Relaxed point defects in Zr3InN (Cmcm)

Each is one defect in a periodic cell, named by the atoms that it adds and removes. Nearby atoms may have rearranged, and its site needn't be the most stable one. Unless it was free, the lattice is the bulk crystal's, which may come from another functional.

Cu in place of one Zr atom (CuIn12N12Zr35), relaxed in r2SCAN:
60
Lattice="-10.1496 0 0 5.0748 5.9639 9.1877 0 23.8554 18.3754" pbc="T T T"
N -6.765 0.016 0.021
N -3.385 0.016 0.021
Zr -6.773 4.517 4.241
Zr -3.377 4.517 4.241
Zr 0 4.539 4.321
N -8.454 5.972 4.61
N -1.696 5.972 4.61
Zr -1.703 5.525 6.911
Zr 1.703 5.525 6.911
Zr -5.075 5.555 6.893
Zr -3.377 7.421 8.849
Zr 0 7.413 8.841
Zr 3.377 7.421 8.849
N -5.075 5.977 9.196
Cu -5.075 9.802 9.422
Zr -8.419 10.502 9.496
Zr -1.731 10.502 9.496
Zr -6.73 12.288 11.434
Zr -3.42 12.288 11.434
In 0 8.946 11.467
In -3.45 8.983 11.455
In 3.45 8.983 11.455
Zr 0 12.366 11.477
In -8.421 14.867 11.502
In -5.075 14.851 11.468
In -1.729 14.867 11.502
Zr 0 16.457 13.431
Zr -6.765 16.467 13.45
Zr -3.384 16.467 13.45
N 0 11.93 13.775
N -8.458 17.904 13.797
N -1.692 17.904 13.797
Zr -5.075 13.377 14.118
Zr -1.697 13.368 14.127
Zr 1.697 13.368 14.127
In -3.388 14.941 16.08
In 3.388 14.941 16.08
In 0 14.953 16.072
Zr -1.706 17.444 16.093
Zr 1.706 17.444 16.093
Zr -5.075 17.468 16.092
Zr -6.731 19.411 18.032
Zr -3.419 19.411 18.032
Zr 0 19.187 18.055
N -1.796 17.995 18.343
N 1.796 17.995 18.343
N -5.075 17.92 18.372
Zr -8.453 22.426 18.721
Zr -1.697 22.426 18.721
Zr -5.075 22.422 18.76
Zr -6.784 24.341 20.685
Zr -3.366 24.341 20.685
Zr 0 24.273 20.685
N 0 23.878 22.985
Zr -5.075 25.306 23.302
Zr -1.687 25.326 23.318
Zr 1.687 25.326 23.318
In -3.425 26.871 25.279
In 0 26.897 25.267
In 3.425 26.871 25.279

Cu in place of one In atom (CuIn11N12Zr36), relaxed in r2SCAN:
60
Lattice="-10.1496 0 0 5.0748 5.9639 9.1877 0 23.8554 18.3754" pbc="T T T"
In -8.458 2.953 2.298
In -5.072 2.953 2.298
In -1.683 2.953 2.298
Zr -6.771 4.535 4.249
Zr -3.371 4.535 4.248
Zr 0.005 4.549 4.242
Zr -5.07 5.52 6.898
Zr -1.687 5.53 6.898
Zr 1.695 5.531 6.897
Zr -3.376 7.387 8.853
Zr 0.004 7.4 8.854
Zr 3.385 7.386 8.853
Zr -8.445 10.499 9.536
Zr -5.07 10.513 9.543
Zr -1.697 10.499 9.535
Zr 0.004 12.369 11.486
Zr -6.713 12.458 11.486
Zr -3.429 12.459 11.486
In -8.46 14.871 11.486
Cu -5.071 14.87 11.485
In -1.681 14.871 11.486
Zr -6.717 16.402 13.374
Zr -3.423 16.403 13.375
Zr 0.003 16.441 13.446
N 0.004 11.936 13.784
N -3.382 11.955 13.779
N 3.391 11.954 13.779
N -8.442 17.866 13.772
N -1.7 17.867 13.773
Zr -5.071 13.415 14.098
Zr -1.69 13.383 14.129
Zr 1.699 13.382 14.13
In -3.373 14.946 16.088
In 0.005 14.943 16.096
In 3.381 14.947 16.087
Zr -5.07 17.449 16.075
Zr -1.687 17.458 16.075
Zr 1.694 17.459 16.075
Zr -3.376 19.346 18.031
Zr 3.384 19.347 18.032
Zr 0.004 19.378 18.062
N -5.071 17.899 18.376
N -1.685 17.917 18.381
N 1.694 17.918 18.381
N -6.775 23.831 18.387
N -3.367 23.83 18.388
N 0.004 23.839 18.392
Zr -5.071 22.405 18.714
Zr -1.643 22.366 18.786
Zr 1.653 22.367 18.784
Zr -6.771 24.283 20.674
Zr -3.371 24.283 20.674
Zr 0.004 24.303 20.673
N 0.004 23.839 22.956
Zr -5.071 25.292 23.305
Zr -1.69 25.278 23.306
Zr 1.698 25.279 23.306
In -3.373 26.873 25.259
In 0.004 26.87 25.251
In 3.382 26.874 25.261

Cu in place of one N atom (CuIn12N11Zr36), relaxed in r2SCAN:
60
Lattice="-10.1496 0 0 5.0748 5.9639 9.1877 0 23.8554 18.3754" pbc="T T T"
N -6.726 0.002 0.001
N -3.415 0.002 0.001
In -8.47 2.952 2.304
In -5.071 2.951 2.285
In -1.672 2.952 2.304
Zr -6.779 4.517 4.238
Zr -3.362 4.517 4.238
Zr 0.004 4.501 4.259
Zr -5.071 5.541 6.737
Zr -1.673 5.528 6.88
Zr 1.681 5.528 6.88
In -5.071 8.927 6.91
Zr 0.004 7.415 8.817
Zr -3.157 7.544 8.818
Zr 3.166 7.544 8.818
Cu -5.071 5.969 9.188
N -10.145 11.93 9.19
Zr -8.442 10.478 9.528
Zr -5.071 10.487 9.547
Zr -1.7 10.478 9.528
Zr 0.004 12.319 11.473
Zr -6.742 12.393 11.482
Zr -3.399 12.393 11.483
In -8.514 14.844 11.535
In -1.627 14.844 11.535
Zr -6.786 16.437 13.455
Zr -3.356 16.437 13.455
Zr 0.004 16.464 13.46
N 0.004 11.947 13.727
N -3.38 11.926 13.772
N 3.388 11.927 13.772
N -8.455 17.897 13.795
N -5.071 17.876 13.84
N -1.687 17.897 13.795
Zr -5.071 13.359 14.106
Zr -1.711 13.387 14.111
Zr 1.719 13.387 14.112
In -3.44 14.981 16.031
In 3.448 14.98 16.031
Zr -1.668 17.431 16.084
Zr 1.676 17.431 16.084
Zr -5.071 17.505 16.093
Zr -3.367 19.346 18.039
Zr 0.004 19.337 18.019
Zr 3.375 19.346 18.039
N -1.692 17.894 18.377
N 1.7 17.894 18.377
Zr -8.234 22.281 18.748
Zr -1.907 22.281 18.748
Zr -5.07 22.409 18.749
In 0.004 20.896 20.656
Zr -6.747 24.295 20.686
Zr -3.394 24.295 20.686
Zr 0.004 24.28 20.829
Zr -5.071 25.322 23.307
Zr -1.704 25.307 23.327
Zr 1.712 25.307 23.327
In -3.394 26.871 25.262
In 0.004 26.873 25.281
In 3.402 26.871 25.262

One interstitial H atom (HIn8N8Zr24), relaxed in r2SCAN with the lattice free:
41
Lattice="-5.0681 -5.984 0 3.3789 11.9678 9.191 -15.2043 -17.9519 -18.3821" pbc="T T T"
In -18.553 -20.955 -16.084
Zr -15.177 -17.496 -16.082
Zr -16.867 -19.382 -14.116
N -18.555 -17.935 -13.786
Zr -16.865 -16.494 -13.453
In -15.21 -14.88 -11.486
Zr -13.494 -12.383 -11.486
Zr -15.175 -10.506 -9.522
Zr -11.797 -10.51 -9.519
N -13.487 -11.951 -9.186
N -16.866 -11.949 -9.187
Zr -11.799 -13.398 -8.856
Zr -10.11 -7.414 -8.851
Zr -10.109 -11.512 -6.89
In -11.802 -8.987 -6.892
In -8.417 -8.987 -6.888
Zr -8.42 -5.53 -6.89
Zr -10.109 -7.415 -4.934
Zr -6.732 -7.412 -4.922
N -11.792 -5.969 -4.594
N -8.426 -5.967 -4.593
Zr -10.109 -4.511 -4.265
Zr -6.73 -4.523 -4.259
Zr -8.388 -6.422 -2.295
H -10.107 -5.29 -2.295
In -8.399 -2.921 -2.295
In -5.039 -2.937 -2.295
Zr -6.756 -0.429 -2.295
Zr -6.73 -4.523 -0.331
Zr -5.041 1.473 -0.325
N -6.724 0.015 0.004
N -3.358 0.017 0.003
Zr -5.041 -1.431 0.344
Zr -1.664 -1.428 0.332
Zr -3.352 0.454 2.3
In -1.666 2.981 2.302
Zr 0.027 4.554 4.261
N -1.662 6.003 4.597
Zr 0.029 7.446 4.932
Zr -1.661 5.58 6.896
In 1.73 9.016 6.896

One In vacancy (In11N12Zr36), relaxed in r2SCAN:
59
Lattice="-10.1496 0 0 5.0748 5.9639 9.1877 0 23.8554 18.3754" pbc="T T T"
In -5.075 2.962 2.297
Zr -6.764 4.52 4.276
Zr -3.385 4.52 4.276
Zr 0 4.521 4.25
N -8.456 5.962 4.599
N -5.075 5.97 4.61
N -1.694 5.962 4.599
Zr -5.075 5.54 6.914
Zr -1.689 5.524 6.901
Zr 1.689 5.524 6.901
Zr -3.377 7.402 8.842
Zr 0 7.399 8.843
Zr 3.377 7.402 8.842
Zr -8.46 10.484 9.505
Zr -5.075 10.485 9.531
Zr -1.69 10.484 9.505
In -3.356 8.95 11.485
In 3.356 8.95 11.485
Zr 0 12.331 11.485
Zr -6.76 12.379 11.485
Zr -3.39 12.379 11.485
In -8.48 14.84 11.485
In -1.67 14.84 11.485
Zr -6.741 16.441 13.348
Zr -3.408 16.441 13.348
Zr 0 16.449 13.433
N -8.44 17.869 13.766
N -1.709 17.869 13.766
Zr -5.075 13.366 14.097
Zr -1.712 13.379 14.112
Zr 1.712 13.379 14.112
In 0 14.932 16.071
In -3.383 14.953 16.057
In 3.383 14.953 16.057
Zr -5.075 17.468 16.056
Zr -1.689 17.452 16.068
Zr 1.689 17.452 16.068
Zr -3.363 19.343 18.045
Zr 3.363 19.343 18.045
Zr 0 19.329 18.06
N -5.075 17.898 18.359
N -1.694 17.89 18.371
N 1.694 17.89 18.371
N -6.784 23.833 18.391
N -3.366 23.833 18.391
N 0 23.862 18.414
Zr -5.075 22.413 18.724
Zr -1.667 22.405 18.809
Zr 1.667 22.405 18.809
Zr -6.76 24.311 20.672
Zr -3.389 24.311 20.672
Zr 0 24.401 20.672
N 0 23.862 22.931
Zr -5.075 25.291 23.314
Zr -1.698 25.293 23.315
Zr 1.698 25.293 23.315
In -3.383 26.881 25.287
In 0 26.86 25.274
In 3.383 26.881 25.287
